Relaxed surfaces of Zr6C2N (P-3m1)

Miller indices refer to the conventional cell with roughly a = 6.6 Å, c = 16.2 Å. A slab's termination, or an adsorbate's site, needn't be the most stable one. Unless it was free, the lattice is the bulk crystal's, which may come from another functional.

A (01-12) slab with N4Zr24 beyond the crystal's formula (C12N10Zr60), relaxed in r2SCAN:
82
Lattice="6.6288 0 0 0 19.865 0 0 0 24.5341" pbc="T T F"
N 1.646 8.27 7.586
N 4.983 8.27 7.586
Zr 3.314 3.382 7.736
Zr 3.314 16.557 7.733
Zr 3.314 19.856 7.725
Zr 0 0.004 7.79
Zr 0 3.329 7.79
Zr 0 6.767 7.773
Zr 3.314 6.793 7.779
Zr 0 9.783 7.831
Zr 3.314 9.803 7.806
Zr 0 13.198 7.795
Zr 3.314 13.163 7.757
Zr 0 16.554 7.773
Zr 1.628 1.648 9.793
Zr 5.001 1.648 9.793
Zr 1.627 14.901 9.806
Zr 5.002 14.901 9.806
Zr 1.601 4.94 9.935
Zr 5.028 4.94 9.935
Zr 1.604 11.6 9.934
Zr 5.025 11.6 9.934
Zr 1.602 18.228 9.897
Zr 5.027 18.228 9.897
N 0 0.009 9.985
C 0 3.287 9.994
C 0 6.64 10.003
Zr 1.612 8.29 9.956
Zr 5.017 8.29 9.956
N 0 9.93 10.027
C 0 13.245 9.999
C 0 16.555 9.975
Zr 0 3.376 12.202
Zr 0 6.521 12.233
Zr 0 10.06 12.204
Zr 0 13.141 12.192
Zr 0 16.644 12.173
C 1.653 18.234 12.244
C 4.976 18.234 12.244
Zr 0 19.794 12.153
C 1.661 4.949 12.29
C 4.967 4.949 12.29
Zr 3.314 10.042 12.342
N 1.657 11.591 12.267
N 4.972 11.591 12.267
Zr 3.314 13.123 12.33
Zr 3.314 16.662 12.301
Zr 3.314 19.807 12.332
Zr 3.314 3.389 12.381
Zr 3.314 6.539 12.361
C 3.314 0.031 14.54
N 3.314 3.309 14.549
C 3.314 9.938 14.536
N 3.314 13.253 14.507
C 3.314 16.543 14.531
Zr 1.712 4.955 14.637
Zr 4.916 4.955 14.637
C 3.314 6.628 14.559
Zr 1.71 11.583 14.6
Zr 4.919 11.583 14.6
Zr 1.702 14.893 14.578
Zr 4.926 14.893 14.578
Zr 1.714 18.243 14.599
Zr 4.915 18.243 14.599
Zr 1.687 1.67 14.742
Zr 4.942 1.67 14.742
Zr 1.687 8.282 14.728
Zr 4.942 8.282 14.728
Zr 3.314 3.314 16.744
Zr 3.314 9.985 16.739
Zr 0 13.38 16.728
Zr 3.314 13.4 16.704
Zr 3.314 19.854 16.744
Zr 0 3.327 16.809
Zr 0 6.626 16.802
Zr 3.314 6.629 16.761
Zr 0 10.02 16.778
Zr 0 16.39 16.755
Zr 3.314 16.416 16.761
Zr 0 19.801 16.798
N 1.669 14.913 16.948
N 4.96 14.913 16.948

A (01-12) slab with N6Zr36 beyond the crystal's formula (C16N14Zr84), relaxed in r2SCAN:
114
Lattice="6.6288 0 0 0 19.865 0 0 0 29.2189" pbc="T T F"
N 1.641 8.319 7.594
N 4.987 8.319 7.594
Zr 0 0.062 7.844
Zr 3.314 0.059 7.819
Zr 0 3.362 7.785
Zr 3.314 3.416 7.848
Zr 0 6.797 7.774
Zr 3.314 6.86 7.764
Zr 0 9.832 7.844
Zr 3.314 9.862 7.837
Zr 3.314 13.215 7.811
Zr 0 13.288 7.842
Zr 0 16.607 7.844
Zr 3.314 16.591 7.875
Zr 1.63 1.676 9.826
Zr 4.999 1.676 9.826
Zr 1.657 14.902 9.848
Zr 4.972 14.902 9.848
Zr 1.606 4.994 9.919
Zr 5.023 4.994 9.919
Zr 1.611 18.292 9.908
Zr 5.018 18.292 9.908
N 0 0.061 10.02
C 0 6.694 10.002
Zr 1.611 8.327 9.962
Zr 5.018 8.327 9.962
N 0 9.967 10.04
Zr 1.599 11.634 9.979
Zr 5.03 11.634 9.979
C 0 13.268 10.034
Zr 0 3.378 12.235
Zr 0 6.519 12.224
Zr 0 10.092 12.219
Zr 0 13.19 12.229
Zr 0 16.62 12.211
C 1.656 18.217 12.233
C 4.972 18.217 12.233
Zr 0 19.785 12.169
Zr 3.314 3.393 12.3
C 1.664 4.962 12.259
C 4.965 4.962 12.259
Zr 3.314 6.541 12.333
Zr 3.314 10.044 12.35
N 1.662 11.617 12.286
N 4.967 11.617 12.286
Zr 3.314 16.63 12.267
Zr 3.314 19.785 12.306
Zr 3.314 13.147 12.35
Zr 1.748 4.949 14.544
Zr 4.881 4.949 14.544
Zr 1.739 18.204 14.53
Zr 4.89 18.204 14.53
C 3.314 0.016 14.598
N 3.314 3.318 14.609
C 3.314 6.62 14.621
C 3.314 9.961 14.629
Zr 1.744 11.606 14.564
Zr 4.885 11.606 14.564
N 3.314 13.25 14.609
C 3.314 16.54 14.59
Zr 1.748 1.687 14.675
Zr 4.881 1.687 14.675
Zr 1.739 8.297 14.689
Zr 4.89 8.297 14.689
Zr 1.744 14.895 14.654
Zr 4.885 14.895 14.654
Zr 3.314 0.095 16.886
Zr 3.314 3.243 16.918
Zr 3.314 6.716 16.912
Zr 3.314 13.354 16.869
N 1.662 14.884 16.933
N 4.967 14.884 16.933
Zr 3.314 16.456 16.869
Zr 0 0.117 16.995
C 1.664 1.674 16.959
C 4.965 1.674 16.959
Zr 0 3.258 16.983
C 1.656 8.284 16.986
C 4.972 8.284 16.986
Zr 0 9.881 17.008
Zr 3.314 9.871 16.952
Zr 0 13.311 16.99
Zr 0 16.409 17
Zr 0 6.716 17.05
N 0 6.575 19.199
C 0 13.233 19.185
Zr 1.599 14.867 19.24
Zr 5.03 14.867 19.24
N 0 16.534 19.179
C 0 19.807 19.217
Zr 1.606 1.642 19.3
Zr 5.023 1.642 19.3
Zr 1.611 8.209 19.311
Zr 5.018 8.209 19.311
Zr 1.611 18.174 19.257
Zr 5.018 18.174 19.257
Zr 1.63 4.96 19.393
Zr 4.999 4.96 19.393
Zr 1.657 11.599 19.371
Zr 4.972 11.599 19.371
Zr 3.314 9.91 21.344
Zr 3.314 3.22 21.371
Zr 0 3.274 21.434
Zr 0 6.573 21.375
Zr 3.314 6.577 21.4
Zr 0 9.894 21.375
Zr 0 13.213 21.377
Zr 3.314 13.286 21.408
Zr 3.314 16.639 21.382
Zr 0 16.669 21.375
Zr 0 19.704 21.445
Zr 3.314 19.641 21.455
N 1.641 18.182 21.625
N 4.987 18.182 21.625

A (01-12) slab with N6Zr36 beyond the crystal's formula (C28N20Zr120), relaxed in r2SCAN:
168
Lattice="6.6288 0 0 0 39.73 0 0 0 24.5341" pbc="T T F"
C 1.665 21.564 7.534
C 4.963 21.564 7.534
N 1.646 8.257 7.572
N 4.983 8.257 7.572
N 1.647 28.142 7.598
N 4.982 28.142 7.598
Zr 3.314 3.372 7.73
Zr 3.314 13.154 7.729
Zr 0 16.532 7.73
Zr 3.314 16.54 7.694
Zr 0 20.008 7.707
Zr 3.314 20.015 7.675
Zr 0 23.118 7.696
Zr 3.314 23.097 7.684
Zr 3.314 36.42 7.742
Zr 3.314 39.717 7.729
Zr 0 -0.003 7.794
Zr 0 3.319 7.785
Zr 0 6.754 7.762
Zr 3.314 6.781 7.766
Zr 0 9.769 7.814
Zr 3.314 9.791 7.79
Zr 0 13.175 7.771
Zr 0 26.639 7.778
Zr 3.314 26.678 7.766
Zr 0 29.664 7.843
Zr 3.314 29.688 7.824
Zr 3.314 33.036 7.77
Zr 0 33.068 7.808
Zr 0 36.418 7.783
Zr 1.628 1.644 9.793
Zr 5.001 1.644 9.793
Zr 1.625 14.886 9.774
Zr 5.004 14.886 9.774
Zr 1.627 34.769 9.819
Zr 5.002 34.769 9.819
Zr 1.601 4.933 9.928
Zr 5.028 4.933 9.928
Zr 1.613 8.281 9.942
Zr 5.016 8.281 9.942
Zr 1.605 11.59 9.918
Zr 5.024 11.59 9.918
C 0 16.54 9.93
Zr 1.588 18.197 9.876
Zr 5.041 18.197 9.876
N 0 19.885 9.925
Zr 1.596 21.531 9.888
Zr 5.033 21.531 9.888
Zr 1.602 38.092 9.905
Zr 5.027 38.092 9.905
N 0 0.007 9.99
C 0 3.282 9.989
C 0 6.632 9.992
N 0 9.92 10.011
C 0 13.228 9.976
C 0 23.175 9.954
Zr 1.58 24.849 9.987
Zr 5.049 24.849 9.987
C 0 26.527 10.011
Zr 1.61 28.166 9.965
Zr 5.019 28.166 9.965
N 0 29.803 10.042
Zr 1.603 31.47 9.952
Zr 5.025 31.47 9.952
C 0 33.112 10.014
C 0 36.421 9.986
Zr 0 16.628 12.142
Zr 0 19.763 12.134
Zr 0 3.375 12.198
Zr 0 6.518 12.224
Zr 0 10.054 12.187
Zr 0 13.133 12.171
C 1.656 18.212 12.213
C 4.972 18.212 12.213
Zr 0 23.265 12.221
Zr 0 29.93 12.222
Zr 0 33.012 12.208
Zr 0 36.512 12.183
Zr 0 39.66 12.159
C 1.661 4.947 12.282
C 4.968 4.947 12.282
Zr 3.314 10.036 12.327
N 1.657 11.585 12.251
N 4.972 11.585 12.251
Zr 3.314 13.118 12.312
Zr 3.314 16.641 12.263
Zr 3.314 19.783 12.313
C 1.658 24.836 12.322
C 4.971 24.836 12.322
Zr 0 26.407 12.271
N 1.657 31.463 12.283
N 4.972 31.463 12.283
Zr 3.314 32.994 12.347
Zr 3.314 36.53 12.31
C 1.653 38.101 12.252
C 4.976 38.101 12.252
Zr 3.314 39.673 12.336
Zr 3.314 3.388 12.376
Zr 3.314 6.536 12.351
Zr 3.314 23.285 12.4
Zr 3.314 26.42 12.392
Zr 3.314 29.915 12.363
C 3.314 0.036 14.545
N 3.314 3.311 14.544
C 3.314 6.627 14.549
C 3.314 9.936 14.52
N 3.314 13.244 14.492
C 3.314 16.521 14.524
Zr 1.735 18.199 14.547
Zr 4.894 18.199 14.547
N 3.314 33.128 14.523
C 3.314 36.416 14.542
Zr 1.712 4.956 14.629
Zr 4.916 4.956 14.629
Zr 1.711 11.578 14.582
Zr 4.918 11.578 14.582
Zr 1.704 14.882 14.569
Zr 4.925 14.882 14.569
C 3.314 19.873 14.58
Zr 1.718 21.517 14.646
Zr 4.911 21.517 14.646
N 3.314 23.163 14.61
C 3.314 26.508 14.604
C 3.314 29.82 14.558
Zr 1.709 31.458 14.616
Zr 4.919 31.458 14.616
Zr 1.702 34.767 14.592
Zr 4.927 34.767 14.592
Zr 1.713 38.115 14.606
Zr 4.916 38.115 14.606
Zr 1.686 1.674 14.741
Zr 4.942 1.674 14.741
Zr 1.687 8.279 14.715
Zr 4.941 8.279 14.715
Zr 1.726 24.851 14.659
Zr 4.903 24.851 14.659
Zr 1.689 28.162 14.76
Zr 4.94 28.162 14.76
Zr 3.314 -0.001 16.749
Zr 3.314 3.321 16.74
Zr 3.314 9.979 16.726
Zr 0 13.36 16.71
Zr 3.314 13.384 16.691
Zr 0 33.257 16.744
Zr 3.314 33.279 16.72
Zr 0 3.331 16.805
Zr 0 6.628 16.792
Zr 3.314 6.63 16.752
Zr 0 10.012 16.764
Zr 0 16.37 16.768
Zr 3.314 16.409 16.756
Zr 3.314 19.93 16.838
Zr 0 19.951 16.85
Zr 3.314 23.04 16.827
Zr 0 26.508 16.84
Zr 3.314 26.516 16.804
Zr 0 29.894 16.805
Zr 3.314 29.873 16.763
Zr 0 36.267 16.768
Zr 3.314 36.294 16.772
Zr 0 39.676 16.804
N 1.667 14.906 16.937
N 4.962 14.906 16.937
Zr 0 23.033 16.859
C 1.649 21.484 17
C 4.98 21.484 17
N 1.669 34.791 16.962
N 4.96 34.791 16.962

A (01-12) slab with N5Zr30 beyond the crystal's formula (C30N20Zr120), relaxed in r2SCAN:
170
Lattice="6.6288 0 0 0 39.73 0 0 0 24.5341" pbc="T T F"
C 1.666 21.569 7.532
C 4.964 21.569 7.533
C 4.972 34.718 7.501
N 1.655 8.256 7.571
N 4.992 8.255 7.571
N 1.656 28.147 7.604
N 4.996 28.145 7.592
Zr 3.314 0 7.721
Zr 3.329 3.364 7.729
Zr 3.318 13.159 7.72
Zr 0.001 16.538 7.725
Zr 3.314 16.546 7.688
Zr 0 20.013 7.705
Zr 3.315 20.02 7.672
Zr 0.001 23.121 7.695
Zr 3.315 23.101 7.683
Zr 3.402 36.315 7.725
Zr 6.571 36.34 7.744
Zr 0.003 0.005 7.789
Zr 0.009 3.316 7.786
Zr 0.01 6.754 7.76
Zr 3.324 6.782 7.766
Zr 0.01 9.769 7.808
Zr 3.324 9.79 7.786
Zr 0.006 13.181 7.764
Zr 0.01 26.635 7.778
Zr 3.326 26.678 7.766
Zr 0.011 29.661 7.834
Zr 3.328 29.689 7.825
Zr 3.409 33.106 7.763
Zr 6.571 33.126 7.767
Zr 1.637 1.645 9.8
Zr 5.011 1.649 9.796
Zr 1.628 14.892 9.768
Zr 5.004 14.889 9.766
Zr 1.592 34.762 9.845
Zr 1.613 4.929 9.932
Zr 5.037 4.932 9.932
Zr 1.623 8.284 9.939
Zr 5.028 8.283 9.942
Zr 1.614 11.597 9.911
Zr 5.028 11.595 9.911
C 6.628 16.543 9.926
Zr 1.587 18.2 9.873
Zr 5.039 18.2 9.873
N 6.627 19.888 9.923
Zr 1.597 21.532 9.887
Zr 5.032 21.534 9.887
Zr 4.99 34.754 9.909
Zr 1.584 38.082 9.884
Zr 5.022 38.107 9.906
N 0.005 0.007 9.979
C 0.009 3.283 9.993
C 0.012 6.633 9.987
N 0.009 9.924 10.001
C 0.004 13.233 9.967
C 0.001 23.177 9.954
Zr 1.585 24.848 9.989
Zr 5.053 24.852 9.988
C 0.008 26.526 10.012
Zr 1.62 28.163 9.964
Zr 5.028 28.161 9.961
N 0.014 29.795 10.036
Zr 5.034 31.442 9.982
Zr 1.594 31.471 9.955
C 6.614 33.106 10.008
C 6.605 36.412 9.975
Zr 6.625 16.63 12.138
Zr 6.626 19.764 12.132
Zr 0.01 3.377 12.203
Zr 0.016 6.513 12.214
Zr 0.013 10.067 12.17
N 4.977 11.597 12.234
Zr 0.005 13.141 12.163
C 1.654 18.214 12.211
C 4.969 18.214 12.211
Zr 0.002 23.265 12.221
Zr 0 29.923 12.228
Zr 6.621 32.998 12.22
Zr 6.616 36.52 12.185
C 1.642 38.099 12.239
Zr 6.623 39.66 12.153
C 1.672 4.949 12.296
C 4.978 4.946 12.283
Zr 3.327 6.528 12.349
Zr 3.322 10.05 12.314
N 1.663 11.595 12.252
Zr 3.314 13.125 12.306
Zr 3.311 16.641 12.261
Zr 3.312 19.783 12.313
C 1.661 24.834 12.323
C 4.974 24.834 12.323
Zr 0.004 26.407 12.273
N 1.651 31.453 12.282
N 4.966 31.451 12.301
Zr 3.299 36.535 12.321
C 4.965 38.102 12.251
Zr 3.305 39.671 12.331
Zr 3.32 3.388 12.381
Zr 3.317 23.283 12.402
Zr 3.318 26.417 12.396
Zr 3.31 29.907 12.371
Zr 3.301 32.981 12.365
C 3.305 0.035 14.542
C 3.33 9.942 14.526
N 3.301 13.253 14.498
C 3.306 16.522 14.522
Zr 1.729 18.2 14.545
Zr 4.891 18.196 14.547
N 3.305 33.124 14.533
C 3.302 36.415 14.547
N 3.31 3.311 14.555
Zr 4.921 4.941 14.628
Zr 1.73 4.966 14.65
C 3.338 6.636 14.559
Zr 4.953 8.293 14.625
Zr 1.72 11.577 14.579
Zr 4.909 11.606 14.552
Zr 1.695 14.885 14.57
Zr 4.915 14.887 14.573
C 3.313 19.871 14.58
Zr 1.717 21.516 14.647
Zr 4.911 21.514 14.648
N 3.316 23.16 14.611
C 3.315 26.504 14.608
C 3.311 29.815 14.568
Zr 1.701 31.451 14.623
Zr 4.915 31.453 14.624
Zr 1.691 34.764 14.595
Zr 4.915 34.765 14.592
Zr 1.702 38.119 14.602
Zr 4.906 38.116 14.602
Zr 1.678 1.673 14.734
Zr 4.932 1.669 14.738
Zr 1.723 8.286 14.689
Zr 1.727 24.848 14.661
Zr 4.904 24.848 14.661
Zr 1.687 28.156 14.766
Zr 4.939 28.159 14.768
Zr 3.305 0.002 16.748
Zr 3.311 3.313 16.745
Zr 3.303 13.387 16.7
Zr 6.615 13.359 16.709
Zr 3.305 33.279 16.726
Zr 6.619 33.257 16.748
Zr 0 3.318 16.813
Zr 3.373 6.708 16.79
Zr 6.541 6.733 16.809
Zr 3.372 9.922 16.768
Zr 6.534 9.942 16.772
Zr 3.304 16.413 16.756
Zr 6.617 16.37 16.768
Zr 3.313 19.927 16.839
Zr 3.314 23.035 16.829
Zr 0 26.502 16.846
Zr 3.314 26.51 16.809
Zr 3.308 29.867 16.771
Zr 6.625 29.889 16.814
Zr 3.305 36.294 16.774
Zr 6.619 36.266 16.768
Zr 6.615 39.684 16.805
N 1.658 14.901 16.93
N 4.948 14.903 16.942
Zr -0.001 19.947 16.851
Zr 0 23.028 16.862
C 4.972 8.33 17.033
C 1.649 21.479 17.002
C 4.979 21.479 17.001
N 1.659 34.792 16.963
N 4.951 34.793 16.963

A (01-12) slab with N2Zr12 beyond the crystal's formula (C16N10Zr60), relaxed in r2SCAN:
86
Lattice="6.6288 0 0 0 19.865 0 0 0 24.5341" pbc="T T F"
C 1.665 1.691 7.533
C 4.963 1.691 7.533
N 1.648 8.262 7.585
N 4.981 8.262 7.585
Zr 0 0.136 7.709
Zr 3.314 0.143 7.675
Zr 0 3.245 7.692
Zr 3.314 3.224 7.679
Zr 3.314 13.163 7.742
Zr 0 16.528 7.738
Zr 3.314 16.537 7.701
Zr 0 6.76 7.768
Zr 3.314 6.801 7.753
Zr 0 9.782 7.828
Zr 3.314 9.809 7.809
Zr 0 13.181 7.785
Zr 1.626 14.888 9.788
Zr 5.003 14.888 9.788
N 0 0.018 9.927
Zr 1.597 1.662 9.886
Zr 5.032 1.662 9.886
Zr 1.605 11.594 9.936
Zr 5.024 11.594 9.936
C 0 16.54 9.94
Zr 1.588 18.195 9.882
Zr 5.04 18.195 9.882
C 0 3.305 9.95
Zr 1.581 4.977 9.981
Zr 5.048 4.977 9.981
C 0 6.654 10.001
Zr 1.611 8.292 9.952
Zr 5.018 8.292 9.952
N 0 9.928 10.026
C 0 13.23 9.991
Zr 0 19.764 12.137
Zr 0 3.398 12.218
Zr 0 10.059 12.205
Zr 0 13.139 12.187
Zr 0 16.632 12.151
C 1.657 18.215 12.219
C 4.972 18.215 12.219
C 1.658 4.968 12.315
C 4.971 4.968 12.315
Zr 0 6.539 12.262
Zr 3.314 10.044 12.347
N 1.657 11.591 12.267
N 4.972 11.591 12.267
Zr 3.314 13.124 12.329
Zr 3.314 16.644 12.272
Zr 3.314 19.785 12.317
Zr 3.314 3.418 12.397
Zr 3.314 6.551 12.383
C 3.314 9.953 14.543
N 3.314 13.255 14.508
C 3.314 16.529 14.534
C 3.314 0.013 14.584
Zr 1.718 1.656 14.648
Zr 4.911 1.656 14.648
N 3.314 3.3 14.607
C 3.314 6.643 14.594
Zr 1.71 11.589 14.598
Zr 4.919 11.589 14.598
Zr 1.704 14.891 14.582
Zr 4.925 14.891 14.582
Zr 1.734 18.206 14.553
Zr 4.895 18.206 14.553
Zr 1.726 4.988 14.652
Zr 4.903 4.988 14.652
Zr 1.689 8.295 14.747
Zr 4.94 8.295 14.747
Zr 3.314 10.002 16.75
Zr 0 13.374 16.726
Zr 3.314 13.401 16.706
Zr 3.314 0.073 16.842
Zr 3.314 3.182 16.825
Zr 0 6.646 16.833
Zr 3.314 6.655 16.796
Zr 0 10.02 16.792
Zr 0 16.382 16.781
Zr 3.314 16.423 16.766
Zr 0 0.094 16.855
Zr 0 3.175 16.859
N 1.667 14.921 16.95
N 4.962 14.921 16.95
C 1.649 1.627 17.002
C 4.98 1.627 17.002

A (01-12) slab with N5Zr30 beyond the crystal's formula (C30N20Zr120), relaxed in r2SCAN:
170
Lattice="6.6288 0 0 0 39.73 0 0 0 24.5341" pbc="T T F"
C 1.665 1.709 7.529
C 4.964 1.709 7.529
N 1.645 8.282 7.607
N 4.984 8.282 7.607
C 1.663 21.577 7.552
C 4.966 21.577 7.552
N 1.647 28.131 7.581
N 4.982 28.131 7.581
Zr 0 0.152 7.701
Zr 3.314 0.159 7.668
Zr 3.314 3.24 7.679
Zr 0 3.261 7.695
Zr 0 20 7.735
Zr 3.314 20.032 7.701
Zr 0 23.121 7.7
Zr 3.314 23.107 7.712
Zr 3.314 33.04 7.715
Zr 0 36.41 7.72
Zr 3.314 36.419 7.682
Zr 0 6.775 7.783
Zr 3.314 6.815 7.768
Zr 3.314 9.821 7.838
Zr 0 13.241 7.841
Zr 3.314 13.18 7.815
Zr 0 16.554 7.809
Zr 0 26.629 7.772
Zr 3.314 26.673 7.759
Zr 0 29.651 7.811
Zr 3.314 29.681 7.794
Zr 0 33.056 7.757
Zr 0 9.798 7.855
Zr 3.314 16.558 7.854
Zr 1.653 14.858 9.837
Zr 4.976 14.858 9.837
Zr 1.627 34.766 9.762
Zr 5.001 34.766 9.762
N 0 0.027 9.92
Zr 1.597 1.67 9.884
Zr 5.031 1.67 9.884
Zr 1.598 18.233 9.872
Zr 5.031 18.233 9.872
Zr 1.593 21.545 9.903
Zr 5.036 21.545 9.903
Zr 1.614 28.166 9.949
Zr 5.015 28.166 9.949
Zr 1.602 31.475 9.907
Zr 5.027 31.475 9.907
C 0 36.418 9.92
Zr 1.589 38.071 9.87
Zr 5.04 38.071 9.87
C 0 3.312 9.954
Zr 1.581 4.983 9.993
Zr 5.048 4.983 9.993
C 0 6.659 10.017
Zr 1.612 8.293 9.974
Zr 5.017 8.293 9.974
Zr 1.597 11.591 9.979
Zr 5.032 11.591 9.979
C 0 13.224 10.036
N 0 19.925 9.957
C 0 23.19 9.961
Zr 1.58 24.871 10.002
Zr 5.049 24.871 10.002
C 0 26.54 10.009
N 0 29.804 10.002
C 0 33.11 9.964
N 0 9.926 10.053
Zr 0 19.734 12.149
Zr 0 36.5 12.133
Zr 0 39.633 12.13
Zr 0 3.396 12.223
Zr 0 10.051 12.237
Zr 0 13.147 12.228
Zr 0 16.589 12.157
Zr 3.314 16.616 12.242
C 1.654 18.19 12.21
C 4.975 18.19 12.21
Zr 0 23.295 12.23
Zr 0 29.944 12.18
N 1.66 31.471 12.234
N 4.969 31.471 12.234
Zr 0 33.023 12.16
C 1.657 38.083 12.207
C 4.972 38.083 12.207
C 1.658 4.965 12.327
C 4.971 4.965 12.327
Zr 0 6.537 12.279
N 1.655 11.577 12.3
N 4.974 11.577 12.3
Zr 3.314 19.753 12.304
C 1.66 24.858 12.324
C 4.969 24.858 12.324
Zr 0 26.432 12.292
Zr 3.314 29.901 12.306
Zr 3.314 32.997 12.297
Zr 3.314 36.511 12.256
Zr 3.314 39.652 12.311
Zr 3.314 3.415 12.404
Zr 3.314 6.548 12.401
Zr 3.314 10.025 12.374
Zr 3.314 13.104 12.354
Zr 3.314 23.314 12.385
Zr 3.314 26.458 12.377
N 3.314 13.244 14.532
C 3.314 16.508 14.525
Zr 1.735 18.177 14.532
Zr 4.894 18.177 14.532
C 3.314 29.824 14.498
N 3.314 33.122 14.481
C 3.314 36.389 14.518
Zr 1.733 38.065 14.542
Zr 4.895 38.065 14.542
C 3.314 0.006 14.58
N 3.314 3.291 14.614
C 3.314 6.63 14.614
C 3.314 9.938 14.57
Zr 1.713 11.573 14.627
Zr 4.916 11.573 14.627
Zr 1.7 14.882 14.585
Zr 4.928 14.882 14.585
C 3.314 19.858 14.573
Zr 1.721 21.503 14.631
Zr 4.908 21.503 14.631
N 3.314 23.123 14.577
Zr 1.717 31.457 14.555
Zr 4.912 31.457 14.555
Zr 1.702 34.755 14.561
Zr 4.927 34.755 14.561
Zr 1.717 1.648 14.651
Zr 4.912 1.648 14.651
Zr 1.726 4.977 14.665
Zr 4.903 4.977 14.665
Zr 1.717 24.815 14.662
Zr 4.912 24.815 14.662
Zr 1.661 28.19 14.697
Zr 4.968 28.19 14.697
Zr 1.687 8.282 14.772
Zr 4.942 8.282 14.772
Zr 0 13.367 16.74
Zr 3.314 13.397 16.723
Zr 0 26.49 16.68
Zr 3.314 26.494 16.725
Zr 3.314 29.807 16.693
Zr 0 29.868 16.719
Zr 0 33.227 16.696
Zr 3.314 33.25 16.679
Zr 3.314 0.057 16.839
Zr 3.314 3.166 16.833
Zr 3.314 6.638 16.815
Zr 0 10.008 16.819
Zr 3.314 9.992 16.777
Zr 0 16.375 16.775
Zr 3.314 16.419 16.762
Zr 0 19.941 16.822
Zr 3.314 19.927 16.834
Zr 0 23.016 16.833
Zr 3.314 23.048 16.799
Zr 0 36.233 16.766
Zr 3.314 36.273 16.751
Zr 0 0.078 16.855
Zr 0 3.159 16.866
Zr 0 6.629 16.852
N 1.669 34.766 16.927
N 4.959 34.766 16.927
C 1.65 1.609 17.005
C 4.979 1.609 17.005
N 1.668 14.917 16.953
N 4.961 14.917 16.953
C 1.651 21.471 16.982
C 4.977 21.471 16.982
